Relaxed surfaces of CaY2BeO5 (Pnma)

Miller indices refer to the conventional cell with roughly a = 9.2 Å, b = 6.9 Å, c = 6.3 Å. A slab's termination, or an adsorbate's site, needn't be the most stable one. Unless it was free, the lattice is the bulk crystal's, which may come from another functional.

A (011) slab (12 Be, 12 Ca, 60 O and 24 Y atoms), relaxed in r2SCAN:
108
Lattice="9.2143 0 0 0 9.3577 0 0 0 28.8516" pbc="T T F"
O 1.197 3.368 7.343
O 3.41 8.047 7.343
Be 3.49 0.14 7.702
Be 1.117 4.819 7.702
Y 3.306 3.22 7.981
Y 1.301 7.899 7.981
O 2.114 0.689 8.213
O 2.493 5.368 8.213
O 4.571 1.073 8.323
O 0.036 5.752 8.323
O 5.263 4.378 8.518
O 8.558 9.056 8.518
Ca 0.244 1.873 8.814
Ca 4.363 6.552 8.814
Y 6.468 0.244 9.214
Y 7.353 4.923 9.214
O 7.285 2.227 9.563
O 6.537 6.906 9.563
O 2.706 2.984 10.084
O 1.901 7.663 10.084
Y 3.047 0.715 10.288
Y 1.56 5.394 10.288
Ca 4.865 3.516 10.633
Ca 8.956 8.195 10.633
O 0.02 3.758 10.807
O 4.587 8.437 10.807
O 0.733 1.038 10.93
O 3.874 5.717 10.93
O 5.215 1.48 11.363
O 8.606 6.159 11.363
O 6.676 4.477 11.576
O 7.146 9.156 11.576
Y 7.684 2.145 11.74
Y 6.137 6.824 11.74
Be 5.482 0.021 11.798
Be 8.339 4.7 11.798
Be 0.964 0.408 12.342
Be 3.643 5.087 12.342
Y 1.603 2.949 12.431
Y 3.004 7.628 12.431
O 2.588 0.653 12.647
O 2.019 5.332 12.647
O 3.847 3.607 12.757
O 0.76 8.285 12.757
O 8.539 4.056 13.231
O 5.283 8.735 13.231
O 0.1 1.302 13.372
O 4.507 5.981 13.372
Ca 4.417 1.653 13.673
Ca 0.19 6.332 13.673
O 6.667 1.94 14.039
Y 6.258 4.453 13.974
O 7.154 6.619 14.039
Y 7.563 9.131 13.974
O 2.06 2.739 14.812
O 2.547 7.418 14.812
Y 1.651 0.226 14.878
Y 2.956 4.905 14.878
Ca 9.024 3.026 15.178
Ca 4.797 7.704 15.178
O 4.708 3.377 15.479
O 9.114 8.056 15.479
O 3.932 0.623 15.62
O 0.675 5.301 15.62
O 8.455 1.072 16.095
O 5.367 5.751 16.095
O 7.195 4.026 16.205
O 6.626 8.705 16.205
Y 6.21 1.73 16.421
Y 7.611 6.408 16.421
Be 5.571 4.27 16.51
Be 8.25 8.949 16.51
Y 3.077 2.533 17.112
Be 0.875 4.658 17.053
Y 1.53 7.212 17.112
Be 3.732 9.337 17.053
O 2.069 0.201 17.276
O 2.538 4.88 17.276
O 0.608 3.199 17.488
O 3.999 7.877 17.488
O 5.34 3.641 17.921
O 8.481 8.32 17.921
O 4.628 0.921 18.045
O 9.194 5.599 18.045
Ca 0.258 1.163 18.218
Ca 4.349 5.842 18.218
Y 7.654 3.964 18.563
Y 6.167 8.643 18.563
O 7.313 1.695 18.767
O 6.508 6.374 18.767
O 2.677 2.451 19.288
O 1.93 7.13 19.288
Y 1.861 4.434 19.638
Y 2.746 9.113 19.638
Ca 4.851 2.806 20.037
Ca 8.97 7.485 20.037
O 0.656 0.301 20.333
O 3.951 4.98 20.333
O 9.178 3.606 20.528
O 4.644 8.285 20.528
O 6.721 3.99 20.639
O 7.1 8.669 20.639
Y 7.913 1.459 20.87
Y 5.908 6.138 20.87
Be 8.098 4.538 21.15
Be 5.724 9.217 21.15
O 5.804 1.311 21.509
O 8.017 5.989 21.509

A (410) slab (20 Be, 20 Ca, 100 O and 40 Y atoms), relaxed in r2SCAN with the first 72 atoms held:
180
Lattice="6.2843 0 0 0 29.2248 0 0 0 25.5667" pbc="T T F"
O 1.221 4.67 10.87
O 2.219 10.501 10.851
O 1.921 19.282 10.87
O 0.923 25.113 10.851
O 3.231 3.13 11.047
Y 0.46 12.155 11.009
Be 4.995 14.118 10.959
O 6.195 17.742 11.047
Y 2.682 26.768 11.009
Be 4.432 28.731 10.959
O 5.063 0.903 11.211
Y 3.603 8.436 11.207
O 4.363 15.516 11.211
Y 5.824 23.049 11.207
Ca 5.716 3.037 11.325
Ca 3.71 17.65 11.325
O 5.249 10.332 11.358
O 4.178 24.945 11.358
O 2.106 13.765 12.022
O 1.036 28.377 12.022
Ca 0.568 6.448 12.056
Ca 2.574 21.06 12.056
Y 2.682 1.049 12.174
O 1.221 8.582 12.17
Y 0.46 15.661 12.174
O 1.921 23.194 12.17
O 3.053 6.355 12.334
O 0.089 20.968 12.334
Be 1.853 9.979 12.422
Y 3.603 11.942 12.372
Be 1.289 24.592 12.422
Y 5.824 26.555 12.372
O 5.063 4.815 12.511
O 5.361 13.596 12.53
O 4.363 19.428 12.511
O 4.065 28.209 12.53
O 0.923 2.469 13.037
O 2.219 17.081 13.037
Be 4.432 6.086 13.145
O 1.221 11.25 13.056
Be 4.995 20.698 13.145
O 1.921 25.862 13.056
Y 2.682 4.123 13.195
O 3.231 9.71 13.233
Y 0.46 18.735 13.195
O 6.195 24.322 13.233
Y 5.824 0.404 13.393
O 5.063 7.483 13.397
Y 3.603 15.016 13.393
O 4.363 22.096 13.397
O 4.178 2.3 13.545
Ca 5.716 9.617 13.511
O 5.249 16.912 13.545
Ca 3.71 24.23 13.511
O 1.036 5.733 14.208
Ca 0.568 13.028 14.242
O 2.106 20.345 14.208
Ca 2.574 27.64 14.242
O 1.921 0.549 14.356
Y 2.682 7.629 14.36
O 1.221 15.162 14.356
Y 0.46 22.241 14.36
O 3.053 12.935 14.52
O 0.089 27.548 14.52
Be 1.289 1.947 14.608
Y 5.824 3.91 14.558
Be 1.853 16.559 14.608
Y 3.603 18.522 14.558
O 4.065 5.564 14.716
O 5.063 11.395 14.697
O 5.361 20.176 14.716
O 4.363 26.008 14.697
O 2.365 0.936 7.672
Ca 2.405 7.963 7.718
O 5.528 11.643 7.693
O 0.777 15.548 7.672
Ca 0.737 22.575 7.718
O 3.898 26.256 7.693
Y 0.653 2.217 7.992
O 0.185 7.441 7.96
Y 2.489 16.83 7.992
O 2.957 22.054 7.96
O 4.036 6.349 8.053
Be 0.692 11.264 8.079
O 5.39 20.961 8.053
Be 2.45 25.876 8.079
O 5.32 0.721 8.197
O 1.473 9.959 8.209
Y 5.791 13.706 8.168
O 4.107 15.333 8.197
O 1.669 24.572 8.209
Y 3.636 28.318 8.168
Be 4.952 7.547 8.353
Be 4.474 22.16 8.353
O 2.097 3.89 8.641
O 1.045 18.502 8.641
Ca 3.536 11.012 8.932
O 1.366 12.492 8.879
Ca 5.89 25.624 8.932
O 1.776 27.105 8.879
O 5.314 3.66 8.962
Y 0.295 5.532 8.975
O 4.372 8.885 8.965
O 4.113 18.272 8.962
Y 2.847 20.145 8.975
O 5.054 23.497 8.965
Y 3.717 2.022 9.086
Y 5.71 16.634 9.086
Ca 2.551 14.353 9.818
Ca 0.591 28.965 9.818
O 2.046 7.226 9.865
Y 0.396 8.901 9.919
O 1.096 21.838 9.865
Y 2.746 23.513 9.919
Y 3.469 5.469 10.005
Y 5.958 20.082 10.005
O 1.196 1.95 10.092
O 1.946 16.562 10.092
Be 1.836 3.388 10.249
O 4.386 12.872 10.184
O 0.102 14.475 10.213
Be 1.306 18.001 10.249
O 5.04 27.484 10.184
O 3.041 29.088 10.213
O 5.316 6.865 10.379
O 4.111 21.478 10.379
O 0.969 9.2 15.188
O 2.174 23.812 15.188
Be 4.448 12.677 15.317
Be 4.978 27.289 15.317
O 6.183 1.59 15.354
O 1.898 3.193 15.382
O 3.244 16.202 15.354
O 1.244 17.805 15.382
O 5.088 14.115 15.475
O 4.338 28.727 15.475
Y 5.888 7.164 15.648
Y 2.816 10.596 15.561
Y 3.538 21.777 15.648
Y 0.327 25.208 15.561
Ca 3.733 1.712 15.749
O 4.239 8.839 15.702
Ca 5.693 16.325 15.749
O 5.188 23.452 15.702
Y 2.568 14.043 16.481
Y 0.574 28.656 16.481
Ca 2.748 5.053 16.635
O 1.912 7.18 16.602
Y 5.989 10.533 16.592
O 0.97 12.405 16.605
Ca 0.394 19.666 16.635
O 1.23 21.793 16.602
Y 3.437 25.145 16.592
O 2.172 27.017 16.605
O 4.918 3.573 16.688
O 4.508 18.185 16.688
O 4.188 12.175 16.925
O 5.239 26.788 16.925
Be 1.332 8.518 17.214
Be 1.81 23.13 17.214
O 2.177 0.732 17.37
Y 0.494 2.359 17.399
O 4.811 6.106 17.357
O 0.965 15.344 17.37
Y 2.648 16.971 17.399
O 4.615 20.718 17.357
Be 5.592 4.801 17.488
O 2.248 9.716 17.514
Be 3.834 19.414 17.488
O 0.894 24.329 17.514
O 6.099 8.624 17.606
Y 5.631 13.848 17.574
O 3.327 23.236 17.606
Y 3.795 28.46 17.574
Ca 3.879 8.102 17.849
Ca 5.547 22.715 17.849
O 5.507 0.517 17.894
O 0.756 4.422 17.874
O 3.919 15.129 17.894
O 2.386 19.034 17.874

A (201) slab (12 Be, 12 Ca, 60 O and 24 Y atoms), relaxed in r2SCAN:
108
Lattice="6.9336 0 0 0 15.5843 0 0 0 28.5727" pbc="T T F"
O 1.733 0.637 7.907
O 5.2 14.918 7.969
Ca 1.733 2.633 8.782
Y 0.005 15.466 8.944
Y 3.462 15.466 8.944
O 5.2 11.338 8.976
O 1.733 13.228 9.145
O 3.751 2.111 9.845
O 6.65 2.111 9.845
Y 0.11 11.845 9.931
Y 3.357 11.845 9.931
Be 5.2 10.082 10.009
O 1.733 4.368 10.06
O 3.787 9.451 10.246
O 6.613 9.451 10.246
Ca 1.733 8.369 10.316
Be 5.2 1.713 10.437
Ca 5.2 7.383 10.518
Be 1.733 14.015 10.642
O 1.733 0.017 10.68
O 5.2 0.09 10.724
Be 1.733 5.775 10.832
O 0.34 6.539 10.803
O 3.127 6.539 10.803
O 1.733 11.014 11.313
O 0.288 13.626 11.257
O 3.179 13.626 11.257
Y 0.053 3.8 11.467
Y 3.414 3.8 11.467
O 5.2 11.21 11.569
O 5.2 2.305 12.022
O 1.733 2.31 12.151
O 5.2 5.299 12.209
Ca 5.2 13.411 12.218
Y 0.088 0.495 12.255
Y 3.379 0.495 12.255
O 1.733 5.16 12.436
O 5.2 8.222 12.638
O 1.733 8.363 12.571
Y 3.603 9.935 12.66
Y 6.797 9.935 12.66
Ca 1.733 12.729 13.056
Y 0.095 6.588 13.205
Y 3.372 6.588 13.205
O 5.2 15.208 13.523
O 1.733 14.957 13.719
Be 5.2 4.759 13.787
O 3.79 12.56 13.943
O 6.61 12.56 13.943
O 3.799 4.126 14.014
O 6.602 4.126 14.014
Be 1.733 8.931 14.134
O 1.733 10.56 14.122
Ca 1.733 3.298 14.208
Ca 5.2 2.15 14.365
Be 5.2 12.101 14.439
O 5.2 10.473 14.451
O 0.332 1.322 14.559
O 3.135 1.322 14.559
O 0.323 8.472 14.63
O 3.144 8.472 14.63
Be 1.733 0.689 14.786
O 5.2 6.076 14.854
O 1.733 5.825 15.049
Y 3.562 14.445 15.368
Y 6.838 14.445 15.368
Ca 5.2 8.303 15.517
Y 0.137 11.097 15.913
Y 3.33 11.097 15.913
O 1.733 12.81 15.934
O 5.2 12.67 16.002
O 5.2 0.288 16.137
Y 3.555 4.953 16.317
Y 6.846 4.953 16.317
O 1.733 0.149 16.364
O 5.2 3.138 16.422
Ca 1.733 7.621 16.355
O 1.733 3.143 16.551
O 1.733 9.822 17.004
Y 3.52 1.648 17.106
Y 6.881 1.648 17.106
O 3.755 7.406 17.316
O 6.646 7.406 17.316
O 5.2 10.018 17.26
Be 5.2 15.257 17.741
O 1.733 5.358 17.849
O 3.807 14.494 17.77
O 6.594 14.494 17.77
O 5.2 5.431 17.893
Be 5.2 7.018 17.931
Be 1.733 3.735 18.136
Ca 1.733 13.649 18.054
O 0.321 11.581 18.326
O 3.146 11.581 18.326
Ca 5.2 12.664 18.256
O 5.2 1.08 18.512
Y 3.577 9.187 18.642
Y 6.824 9.187 18.642
Be 1.733 10.95 18.563
O 0.284 3.337 18.728
O 3.183 3.337 18.728
O 5.2 7.804 19.428
Y 3.471 5.566 19.629
Y 6.929 5.566 19.629
O 1.733 9.694 19.596
Ca 5.2 2.815 19.791
O 1.733 6.115 20.604
O 5.2 4.811 20.666

A (101) slab (8 Be, 8 Ca, 40 O and 16 Y atoms), relaxed in r2SCAN:
72
Lattice="6.9336 0 0 0 11.1532 0 0 0 26.3131" pbc="T T F"
O 1.733 10.628 7.962
Ca 5.2 6.722 8.23
Ca 1.733 1.682 8.282
O 1.733 3.886 8.557
Be 1.733 5.495 8.601
O 0.256 5.983 8.741
O 3.21 5.983 8.741
O 5.2 8.848 8.884
O 3.741 1.695 9.258
O 6.659 1.695 9.258
Y 0.055 10.151 9.268
Y 3.412 10.151 9.268
Be 5.2 1.521 9.836
O 1.733 8.486 9.858
Y 0.075 3.961 10.062
Y 3.391 3.961 10.062
O 5.2 5.762 10.477
O 5.2 0.035 10.593
O 1.733 11.114 10.662
O 1.733 5.408 10.792
Y 0.196 7.047 11.024
Y 3.271 7.047 11.024
Be 1.733 9.534 11.118
O 1.733 2.689 11.198
O 5.2 2.67 11.152
O 0.267 9.316 11.671
O 3.2 9.316 11.671
Y 0.084 1.095 11.871
Y 3.382 1.095 11.871
Be 5.2 5.667 12.132
O 3.808 5.106 12.555
O 6.592 5.106 12.555
Ca 5.2 9.539 12.619
O 5.2 7.227 12.698
Ca 1.733 4.277 12.894
O 1.733 7.057 12.931
O 5.2 0.555 13.382
Ca 5.2 3.336 13.419
O 1.733 0.386 13.615
Ca 1.733 9.227 13.694
O 0.341 2.506 13.758
O 3.126 2.506 13.758
Be 1.733 1.945 14.181
Y 3.551 6.518 14.442
Y 6.849 6.518 14.442
O 3.734 9.45 14.642
O 6.667 9.45 14.642
O 5.2 4.923 15.116
O 1.733 4.942 15.161
Be 5.2 9.231 15.195
Y 3.663 0.565 15.289
Y 6.738 0.565 15.289
O 5.2 2.205 15.521
O 1.733 7.577 15.72
O 5.2 7.651 15.651
O 1.733 1.85 15.836
Y 3.542 3.651 16.251
Y 6.858 3.651 16.251
Be 1.733 6.091 16.477
O 5.2 10.279 16.455
Y 3.521 8.614 17.045
Y 6.879 8.614 17.045
O 0.274 5.917 17.055
O 3.192 5.917 17.055
O 1.733 9.918 17.429
O 3.723 1.63 17.572
O 6.677 1.63 17.572
Be 5.2 2.117 17.712
O 5.2 3.726 17.756
Ca 5.2 5.931 18.031
Ca 1.733 0.89 18.083
O 5.2 8.138 18.351
